Relaxed structures: Imma Zn2SnO4(101) [spinel (111)] on R-3 CaSnO3(01-12)

2 cells of Zn2SnO4(101) on 2 of CaSnO3(01-12), with [1-1-1] along [01-1-1]; the film is strained by +2.8% and −2.2% in the plane and −0.2% along its normal. The learned potential PET-MAD placed the film on the substrate, for up to three pairs of terminations. DFT then relaxed up to 6 Å on each side of the interface, with the rest of the substrate held and the rest of the film rigid, and the same atoms of each slab alone.

The strained slab of Imma Zn2SnO4(101) [spinel (111)] alone (80 O, 20 Sn and 40 Zn atoms), relaxed in r2SCAN+rVV10:
140
Lattice="0 5.9958 0 -11.0071 0 0 0 0 38.4" pbc="T T F"
Zn -5.582 4.57 7.208
Zn -9.111 4.304 8.047
Zn -3.526 1.416 8.09
O -4.693 2.978 8.116
O -7.187 4.245 8.107
O -4.529 5.784 8.131
O -1.705 1.355 8.223
O -10.047 2.734 8.21
O -10.121 5.857 8.226
O -1.914 4.385 8.297
O -7.321 1.26 8.365
Zn -0.825 2.879 9.123
Sn -9.179 1.313 9.296
Sn -0.899 5.852 9.284
Sn -6.428 2.751 9.388
Sn -3.612 4.358 9.395
Zn -6.519 5.807 9.588
O -5.473 4.287 10.439
O -10.932 1.275 10.473
O -8.186 2.783 10.516
O -2.812 2.917 10.53
O -0.188 4.335 10.514
O -2.701 5.791 10.535
O -5.616 1.336 10.584
O -8.285 5.901 10.557
Zn -3.728 1.354 11.194
Zn -9.339 4.342 11.157
Zn -7.44 1.3 11.849
Zn -1.814 4.231 11.786
Zn -10.982 1.151 12.461
Zn -5.455 4.159 12.537
O -9.067 1.192 13.116
O -3.779 1.254 13.139
O -6.506 2.594 13.14
O -1.032 2.762 13.135
O -3.563 4.189 13.116
O -9.283 4.252 13.139
O -1.002 5.592 13.14
O -6.535 5.76 13.135
Sn -5.549 1.202 14.286
Zn -8.299 2.701 14.284
Sn -2.797 2.701 14.284
Sn -0.045 4.2 14.286
Sn -8.3 5.699 14.284
Zn -2.796 5.7 14.284
O -7.317 1.149 15.431
O -4.559 2.639 15.436
O -10.091 2.808 15.43
O -1.814 4.147 15.431
O -10.063 5.637 15.436
O -4.587 5.806 15.43
O -2.028 1.213 15.453
O -7.531 4.211 15.453
Zn -0.122 1.252 16.045
Zn -5.626 4.25 16.045
Zn -3.683 1.156 16.742
Zn -9.187 4.154 16.742
Zn -7.249 1.062 17.439
Zn -1.746 4.06 17.439
O -5.342 1.101 18.03
O -8.314 2.671 18.049
O -10.845 4.098 18.03
O -2.81 5.669 18.049
O -0.054 1.163 18.053
O -2.781 2.503 18.055
O -5.558 4.161 18.053
O -8.285 5.501 18.055
Sn -1.824 1.111 19.2
Sn -10.079 2.61 19.199
Zn -4.575 2.611 19.198
Sn -7.327 4.109 19.2
Zn -10.078 5.609 19.198
Sn -4.575 5.608 19.199
O -3.592 1.058 20.346
O -6.366 2.717 20.344
O -9.096 4.056 20.346
O -0.863 5.715 20.344
O -9.31 1.122 20.367
O -0.835 2.549 20.35
O -3.806 4.12 20.367
O -6.338 5.546 20.35
Zn -7.404 1.161 20.96
Zn -1.901 4.159 20.96
Zn -10.966 1.065 21.657
Zn -5.462 4.063 21.657
Zn -3.525 0.971 22.354
Zn -9.028 3.969 22.354
O -1.617 1.01 22.945
O -7.121 4.007 22.945
O -7.337 1.072 22.968
O -10.064 2.412 22.969
O -4.589 2.58 22.964
O -1.833 4.07 22.968
O -4.56 5.41 22.969
O -10.093 5.578 22.964
Sn -9.106 1.02 24.115
Sn -6.354 2.519 24.113
Zn -0.85 2.52 24.113
Sn -3.603 4.018 24.115
Zn -6.353 5.518 24.113
Sn -0.851 5.517 24.113
O -10.875 0.967 25.26
O -5.585 1.031 25.282
O -8.117 2.458 25.265
O -2.642 2.626 25.258
O -5.371 3.965 25.26
O -0.082 4.029 25.282
O -2.614 5.455 25.265
O -8.145 5.624 25.258
Zn -3.68 1.07 25.874
Zn -9.183 4.068 25.874
Zn -7.215 0.92 26.556
Zn -1.819 3.983 26.616
Zn -10.917 0.858 27.215
Zn -5.308 3.87 27.253
O -9.03 0.881 27.809
O -6.372 2.316 27.83
O -3.725 0.951 27.89
O -0.936 2.424 27.853
O -3.45 3.885 27.871
O -0.826 5.289 27.857
O -6.468 5.432 27.872
O -9.171 3.923 27.965
Zn -8.125 2.402 28.814
Sn -0.034 3.854 29.008
Sn -8.219 5.464 29.015
Sn -5.466 0.902 29.088
Sn -2.748 2.354 29.094
Zn -2.823 5.327 29.268
O -7.323 0.961 30.027
O -1.736 3.819 30.092
O -1.944 0.852 30.156
O -4.526 2.352 30.159
O -4.596 5.48 30.175
Zn -0.133 0.805 30.345
O -10.123 2.423 30.277
O -7.443 3.974 30.301
O -9.96 5.241 30.294
Zn -5.519 3.91 30.376
Zn -9.059 3.648 31.164
